Relaxed structures: Fm-3m Al(110) on Pm-3m SrMg(110)

9 cells of Al(110) on 4 of SrMg(110), with [1-1-4] along [001]; the film is strained by −0.9% and −0.9% in the plane and +1.1% along its normal. The learned potential PET-MAD placed the film on the substrate, for up to three pairs of terminations. DFT then relaxed up to 6 Å on each side of the interface, with the rest of the substrate held and the rest of the film rigid, and the same atoms of each slab alone.

The strained slab of Fm-3m Al(110) alone (Al81), relaxed in r2SCAN+rVV10:
81
Lattice="8.3582 0 0 0 11.8202 0 0 0 25.6" pbc="T T F"
Al 7.43 0.22 7.13
Al 3.715 1.534 7.129
Al 0.001 2.847 7.13
Al 4.644 4.16 7.13
Al 0.929 5.474 7.13
Al 5.572 6.787 7.129
Al 1.857 8.1 7.13
Al 6.501 9.414 7.129
Al 2.786 10.727 7.13
Al 1.393 0.877 8.514
Al 6.037 2.191 8.514
Al 2.322 3.504 8.514
Al 6.965 4.818 8.514
Al 3.251 6.131 8.514
Al 7.894 7.444 8.514
Al 4.179 8.758 8.514
Al 0.464 10.071 8.514
Al 5.108 11.384 8.514
Al 7.429 0.221 9.957
Al 3.715 1.535 9.957
Al 0 2.848 9.957
Al 4.643 4.162 9.957
Al 0.929 5.475 9.957
Al 5.572 6.788 9.957
Al 1.857 8.101 9.957
Al 6.501 9.415 9.957
Al 2.786 10.728 9.957
Al 1.393 0.88 11.362
Al 6.037 2.194 11.362
Al 2.322 3.507 11.362
Al 6.966 4.82 11.362
Al 3.251 6.134 11.362
Al 7.894 7.447 11.362
Al 4.18 8.76 11.362
Al 0.465 10.074 11.362
Al 5.108 11.387 11.362
Al 7.431 0.226 12.792
Al 3.716 1.539 12.792
Al 0.001 2.853 12.792
Al 4.645 4.166 12.792
Al 0.93 5.479 12.792
Al 5.573 6.793 12.792
Al 1.859 8.106 12.792
Al 6.502 9.419 12.792
Al 2.787 10.733 12.792
Al 1.394 0.881 14.241
Al 6.037 2.195 14.241
Al 2.322 3.508 14.241
Al 6.966 4.822 14.241
Al 3.251 6.135 14.241
Al 7.894 7.448 14.241
Al 4.18 8.761 14.241
Al 0.465 10.075 14.241
Al 5.108 11.388 14.241
Al 7.432 0.223 15.628
Al 3.717 1.536 15.628
Al 0.003 2.849 15.628
Al 4.646 4.163 15.628
Al 0.931 5.476 15.628
Al 5.575 6.79 15.628
Al 1.86 8.103 15.628
Al 6.503 9.416 15.628
Al 2.788 10.73 15.628
Al 1.394 0.873 17.103
Al 6.037 2.187 17.103
Al 2.323 3.5 17.103
Al 6.966 4.813 17.103
Al 3.251 6.127 17.103
Al 7.895 7.44 17.103
Al 4.18 8.754 17.103
Al 0.465 10.067 17.103
Al 5.109 11.38 17.103
Al 7.429 0.215 18.446
Al 3.715 1.529 18.446
Al 0 2.842 18.446
Al 4.644 4.155 18.446
Al 0.929 5.469 18.446
Al 5.572 6.782 18.446
Al 1.857 8.096 18.446
Al 6.501 9.409 18.446
Al 2.786 10.722 18.446
